Relaxed structures from a DFT study of CH2CH2CCCHCHC adsorbed on Ir(211)

They can include metastable forms and reference structures, such as a clean host or a free molecule. Learned potentials proposed many of the starting structures, and made any amorphous part.

A slab (C7H6Ir72), relaxed in rev-vdW-DF2 with the first 36 atoms held:
85
Lattice="10.5678 0 0 -2.1136 10.3543 0 0 0 25" pbc="T T F"
Ir 9.511 0.863 6
Ir 7.397 2.589 6
Ir 5.284 4.314 6
Ir 3.17 6.04 6
Ir 1.057 7.766 6
Ir -1.057 9.492 6
Ir 3.523 0 6.788
Ir 1.409 1.726 6.788
Ir -0.705 3.451 6.788
Ir 7.75 5.177 6.788
Ir 5.636 6.903 6.788
Ir 3.523 8.629 6.788
Ir 5.988 0.863 7.575
Ir 3.875 2.589 7.575
Ir 1.761 4.314 7.575
Ir -0.352 6.04 7.575
Ir 8.102 7.766 7.575
Ir 5.988 9.492 7.575
Ir 0 0 8.363
Ir 8.454 1.726 8.363
Ir 6.341 3.451 8.363
Ir 4.227 5.177 8.363
Ir 2.114 6.903 8.363
Ir 0 8.629 8.363
Ir 2.466 0.863 9.151
Ir 0.352 2.589 9.151
Ir 8.806 4.314 9.151
Ir 6.693 6.04 9.151
Ir 4.579 7.766 9.151
Ir 2.466 9.492 9.151
Ir 7.045 0 9.938
Ir 4.932 1.726 9.938
Ir 2.818 3.451 9.938
Ir 0.705 5.177 9.938
Ir -1.409 6.903 9.938
Ir 7.045 8.629 9.938
Ir 9.5 0.848 10.709
Ir 7.379 2.573 10.713
Ir 5.263 4.293 10.72
Ir 3.153 6.018 10.717
Ir 1.041 7.746 10.717
Ir -1.072 9.472 10.718
Ir 1.389 1.702 11.472
Ir 9.841 3.435 11.466
Ir 7.725 5.159 11.466
Ir 5.62 6.883 11.458
Ir 3.506 8.603 11.459
Ir 1.388 10.331 11.462
Ir 6.01 9.492 12.244
Ir 5.997 0.883 12.269
Ir 3.89 2.593 12.279
Ir 1.763 4.326 12.266
Ir -0.351 6.066 12.269
Ir 8.095 7.775 12.273
Ir 0.004 0.007 13.124
Ir 8.459 1.729 13.095
Ir 6.34 3.455 13.146
Ir 2.117 6.911 13.136
Ir 0 8.631 13.123
Ir 4.228 5.175 13.161
Ir 2.475 0.874 13.8
Ir 0.339 2.587 13.786
Ir 8.802 4.313 13.784
Ir 6.658 6.016 13.773
Ir 4.57 7.721 13.764
Ir 2.433 9.492 13.778
Ir 2.741 3.41 14.509
Ir 0.637 5.117 14.51
Ir 4.856 10.234 14.467
Ir 4.917 1.649 14.585
Ir 9.1 6.858 14.591
Ir 7.028 8.666 14.668
C 8.458 8.038 15.952
C 7.768 0.41 16.167
H 7.826 2.481 16.43
C 6.691 9.882 16.351
C 5.732 1.922 16.519
C 7.22 1.638 16.82
H 5.484 2.952 16.822
H 5.09 1.225 17.09
C 8.539 8.649 17.215
C 7.583 9.635 17.427
H 7.389 1.618 17.916
H -1.266 8.377 17.948
H 7.516 10.198 18.363

A slab (C7H6Ir72), relaxed in rev-vdW-DF2 with the first 36 atoms held:
85
Lattice="10.5678 0 0 -2.1136 10.3543 0 0 0 25" pbc="T T F"
Ir 9.511 0.863 6
Ir 7.397 2.589 6
Ir 5.284 4.314 6
Ir 3.17 6.04 6
Ir 1.057 7.766 6
Ir -1.057 9.492 6
Ir 3.523 0 6.788
Ir 1.409 1.726 6.788
Ir -0.705 3.451 6.788
Ir 7.75 5.177 6.788
Ir 5.636 6.903 6.788
Ir 3.523 8.629 6.788
Ir 5.988 0.863 7.575
Ir 3.875 2.589 7.575
Ir 1.761 4.314 7.575
Ir -0.352 6.04 7.575
Ir 8.102 7.766 7.575
Ir 5.988 9.492 7.575
Ir 0 0 8.363
Ir 8.454 1.726 8.363
Ir 6.341 3.451 8.363
Ir 4.227 5.177 8.363
Ir 2.114 6.903 8.363
Ir 0 8.629 8.363
Ir 2.466 0.863 9.151
Ir 0.352 2.589 9.151
Ir 8.806 4.314 9.151
Ir 6.693 6.04 9.151
Ir 4.579 7.766 9.151
Ir 2.466 9.492 9.151
Ir 7.045 0 9.938
Ir 4.932 1.726 9.938
Ir 2.818 3.451 9.938
Ir 0.705 5.177 9.938
Ir -1.409 6.903 9.938
Ir 7.045 8.629 9.938
Ir 9.493 0.844 10.705
Ir 7.386 2.579 10.707
Ir 5.285 4.314 10.695
Ir 3.156 6.016 10.714
Ir 1.065 7.746 10.679
Ir -1.064 9.474 10.705
Ir 1.381 1.685 11.491
Ir 9.82 3.425 11.488
Ir 7.743 5.151 11.484
Ir 5.619 6.884 11.466
Ir 3.508 8.603 11.459
Ir 1.393 10.339 11.464
Ir 5.986 0.873 12.249
Ir 3.883 2.606 12.236
Ir 8.09 7.754 12.246
Ir 5.996 9.503 12.245
Ir 1.763 4.32 12.251
Ir -0.371 6.051 12.268
Ir 6.325 3.442 13.081
Ir 4.229 5.175 13.123
Ir 2.107 6.916 13.118
Ir 0.023 8.586 13.089
Ir 8.473 1.747 13.199
Ir 0.003 0.037 13.331
Ir 0.377 2.687 13.806
Ir 6.669 5.995 13.776
Ir 4.536 7.747 13.787
Ir 2.492 9.464 13.797
Ir 2.509 0.854 13.929
Ir 8.777 4.308 13.952
Ir 4.891 1.668 14.496
Ir 2.791 3.398 14.499
Ir 0.686 5.161 14.51
Ir 4.867 10.33 14.51
Ir 9.108 6.911 14.56
Ir 6.891 8.468 14.571
C -0.662 9.643 14.626
C 9.611 0.064 15.169
C 8.611 1.115 15.203
C -1.215 8.931 15.777
H 7.066 3.556 15.859
C 8.168 3.571 15.876
C 8.036 9.482 16.128
C 8.715 2.199 16.261
H 9.791 2.294 16.512
H 8.487 4.32 16.616
H -0.539 8.607 16.578
H 7.631 9.383 17.139
H 8.211 1.851 17.187

A slab (C7H6Ir72), relaxed in rev-vdW-DF2 with the first 36 atoms held:
85
Lattice="10.5678 0 0 -2.1136 10.3543 0 0 0 25" pbc="T T F"
Ir 9.511 0.863 6
Ir 7.397 2.589 6
Ir 5.284 4.314 6
Ir 3.17 6.04 6
Ir 1.057 7.766 6
Ir -1.057 9.492 6
Ir 3.523 0 6.788
Ir 1.409 1.726 6.788
Ir -0.705 3.451 6.788
Ir 7.75 5.177 6.788
Ir 5.636 6.903 6.788
Ir 3.523 8.629 6.788
Ir 5.988 0.863 7.575
Ir 3.875 2.589 7.575
Ir 1.761 4.314 7.575
Ir -0.352 6.04 7.575
Ir 8.102 7.766 7.575
Ir 5.988 9.492 7.575
Ir 0 0 8.363
Ir 8.454 1.726 8.363
Ir 6.341 3.451 8.363
Ir 4.227 5.177 8.363
Ir 2.114 6.903 8.363
Ir 0 8.629 8.363
Ir 2.466 0.863 9.151
Ir 0.352 2.589 9.151
Ir 8.806 4.314 9.151
Ir 6.693 6.04 9.151
Ir 4.579 7.766 9.151
Ir 2.466 9.492 9.151
Ir 7.045 0 9.938
Ir 4.932 1.726 9.938
Ir 2.818 3.451 9.938
Ir 0.705 5.177 9.938
Ir -1.409 6.903 9.938
Ir 7.045 8.629 9.938
Ir 9.494 0.844 10.718
Ir 7.381 2.567 10.722
Ir 5.27 4.295 10.724
Ir 3.154 6.028 10.72
Ir 1.046 7.752 10.721
Ir -1.067 9.471 10.719
Ir 1.392 1.707 11.45
Ir 9.842 3.442 11.473
Ir 7.739 5.146 11.48
Ir 5.624 6.884 11.453
Ir 3.504 8.616 11.466
Ir 1.398 10.334 11.456
Ir 5.985 0.882 12.281
Ir 3.907 2.589 12.269
Ir 1.747 4.336 12.251
Ir -0.341 6.051 12.265
Ir 8.119 7.751 12.256
Ir 5.989 9.503 12.261
Ir 4.228 5.179 13.12
Ir 2.115 6.917 13.138
Ir -2.106 10.343 13.135
Ir 8.449 1.729 13.156
Ir 6.351 3.451 13.156
Ir 0.003 8.616 13.151
Ir 0.333 2.516 13.745
Ir 2.457 0.836 13.767
Ir 6.641 6.046 13.772
Ir 4.579 7.757 13.783
Ir 2.463 9.506 13.802
Ir 8.784 4.266 13.864
Ir 2.749 3.38 14.475
Ir 6.996 8.563 14.503
Ir 4.893 10.278 14.51
Ir 4.83 1.67 14.618
Ir 0.744 5.104 14.616
Ir 9.082 6.886 14.573
C -1.045 5.218 15.585
C 2.447 3.603 16.37
C 1.23 4.277 16.446
H 5.366 3.353 16.526
C 4.723 2.458 16.597
C 9.505 4.713 16.924
H 5.244 1.71 17.218
C 3.377 2.839 17.265
C 0.153 4.233 17.38
H 8.585 4.69 17.514
H 2.836 1.917 17.556
H 3.572 3.391 18.207
H 0.268 3.778 18.369

A slab (C7H6Ir72), relaxed in rev-vdW-DF2 with the first 36 atoms held:
85
Lattice="10.5678 0 0 -2.1136 10.3543 0 0 0 25" pbc="T T F"
Ir 9.511 0.863 6
Ir 7.397 2.589 6
Ir 5.284 4.314 6
Ir 3.17 6.04 6
Ir 1.057 7.766 6
Ir -1.057 9.492 6
Ir 3.523 0 6.788
Ir 1.409 1.726 6.788
Ir -0.705 3.451 6.788
Ir 7.75 5.177 6.788
Ir 5.636 6.903 6.788
Ir 3.523 8.629 6.788
Ir 5.988 0.863 7.575
Ir 3.875 2.589 7.575
Ir 1.761 4.314 7.575
Ir -0.352 6.04 7.575
Ir 8.102 7.766 7.575
Ir 5.988 9.492 7.575
Ir 0 0 8.363
Ir 8.454 1.726 8.363
Ir 6.341 3.451 8.363
Ir 4.227 5.177 8.363
Ir 2.114 6.903 8.363
Ir 0 8.629 8.363
Ir 2.466 0.863 9.151
Ir 0.352 2.589 9.151
Ir 8.806 4.314 9.151
Ir 6.693 6.04 9.151
Ir 4.579 7.766 9.151
Ir 2.466 9.492 9.151
Ir 7.045 0 9.938
Ir 4.932 1.726 9.938
Ir 2.818 3.451 9.938
Ir 0.705 5.177 9.938
Ir -1.409 6.903 9.938
Ir 7.045 8.629 9.938
Ir 9.487 0.843 10.711
Ir 7.396 2.584 10.698
Ir 5.272 4.299 10.715
Ir 3.152 6.018 10.707
Ir 1.045 7.752 10.705
Ir -1.086 9.483 10.679
Ir 1.39 1.708 11.459
Ir 9.858 3.428 11.463
Ir 7.738 5.159 11.46
Ir 5.607 6.859 11.478
Ir 3.489 8.595 11.491
Ir 1.396 10.338 11.461
Ir 5.99 0.892 12.264
Ir 3.882 2.581 12.254
Ir 1.779 4.325 12.257
Ir -0.342 6.023 12.25
Ir 8.127 7.761 12.263
Ir 5.986 9.505 12.258
Ir 8.451 1.734 13.124
Ir 6.346 3.47 13.102
Ir -0.039 8.633 13.086
Ir -2.103 10.352 13.115
Ir 4.271 5.201 13.272
Ir 2.164 6.911 13.349
Ir 2.415 0.833 13.78
Ir 0.336 2.533 13.778
Ir 8.773 4.287 13.781
Ir 6.754 6.05 13.81
Ir 4.678 7.798 13.814
Ir 2.455 9.527 13.922
Ir 4.918 1.683 14.531
Ir 2.77 3.324 14.532
Ir 7.045 8.599 14.507
Ir 4.894 10.303 14.501
Ir 0.584 4.994 14.577
Ir -1.38 6.851 14.562
C 1.127 8.193 14.63
C 3.531 5.154 15.214
C 2.379 6.018 15.198
C 0.538 7.521 15.785
C 1.333 6.338 16.139
H 5.006 2.483 16.332
C 4.025 3.099 16.265
H 5.37 4.866 16.35
C 4.3 4.612 16.412
H 0.085 8.126 16.58
H 3.385 2.656 17.04
H 1.304 5.919 17.15
H 3.906 5.004 17.366

A slab (C7H6Ir72), relaxed in rev-vdW-DF2 with the first 36 atoms held:
85
Lattice="10.5678 0 0 -2.1136 10.3543 0 0 0 25" pbc="T T F"
Ir 9.511 0.863 6
Ir 7.397 2.589 6
Ir 5.284 4.314 6
Ir 3.17 6.04 6
Ir 1.057 7.766 6
Ir -1.057 9.492 6
Ir 3.523 0 6.788
Ir 1.409 1.726 6.788
Ir -0.705 3.451 6.788
Ir 7.75 5.177 6.788
Ir 5.636 6.903 6.788
Ir 3.523 8.629 6.788
Ir 5.988 0.863 7.575
Ir 3.875 2.589 7.575
Ir 1.761 4.314 7.575
Ir -0.352 6.04 7.575
Ir 8.102 7.766 7.575
Ir 5.988 9.492 7.575
Ir 0 0 8.363
Ir 8.454 1.726 8.363
Ir 6.341 3.451 8.363
Ir 4.227 5.177 8.363
Ir 2.114 6.903 8.363
Ir 0 8.629 8.363
Ir 2.466 0.863 9.151
Ir 0.352 2.589 9.151
Ir 8.806 4.314 9.151
Ir 6.693 6.04 9.151
Ir 4.579 7.766 9.151
Ir 2.466 9.492 9.151
Ir 7.045 0 9.938
Ir 4.932 1.726 9.938
Ir 2.818 3.451 9.938
Ir 0.705 5.177 9.938
Ir -1.409 6.903 9.938
Ir 7.045 8.629 9.938
Ir 9.496 0.844 10.716
Ir 7.38 2.568 10.716
Ir 5.267 4.289 10.719
Ir 3.158 6.02 10.716
Ir 1.044 7.751 10.716
Ir -1.071 9.472 10.723
Ir 1.391 1.702 11.464
Ir 9.844 3.433 11.459
Ir 7.735 5.158 11.46
Ir 5.625 6.878 11.466
Ir 3.513 8.607 11.462
Ir 1.389 10.331 11.474
Ir -0.36 6.063 12.249
Ir 5.999 0.867 12.266
Ir 3.876 2.604 12.28
Ir 1.792 4.321 12.271
Ir 8.115 7.764 12.274
Ir 6.013 9.499 12.266
Ir 0.003 0.001 13.128
Ir 8.463 1.728 13.137
Ir 4.237 5.181 13.135
Ir 2.119 6.906 13.109
Ir 0.004 8.63 13.139
Ir 6.338 3.45 13.156
Ir 2.474 0.876 13.803
Ir 0.347 2.567 13.775
Ir 8.764 4.289 13.764
Ir 6.681 6.002 13.773
Ir 4.578 7.764 13.781
Ir 2.465 9.477 13.786
Ir 4.905 1.643 14.51
Ir 0.616 5.097 14.467
Ir 4.886 10.278 14.508
Ir 2.728 3.406 14.596
Ir 7.006 8.56 14.59
Ir -1.389 6.861 14.686
C 8.201 8.069 15.994
H 3.517 5.185 16.32
C 0.6 5.551 16.353
C 2.843 4.33 16.504
C -0.399 6.491 16.492
H 3.378 3.602 17.136
C 1.567 4.817 17.231
C 8.644 8.118 17.324
H 1.018 3.94 17.624
C -0.871 7.25 17.592
H 1.849 5.426 18.113
H 8.19 8.774 18.07
H -0.43 7.148 18.589
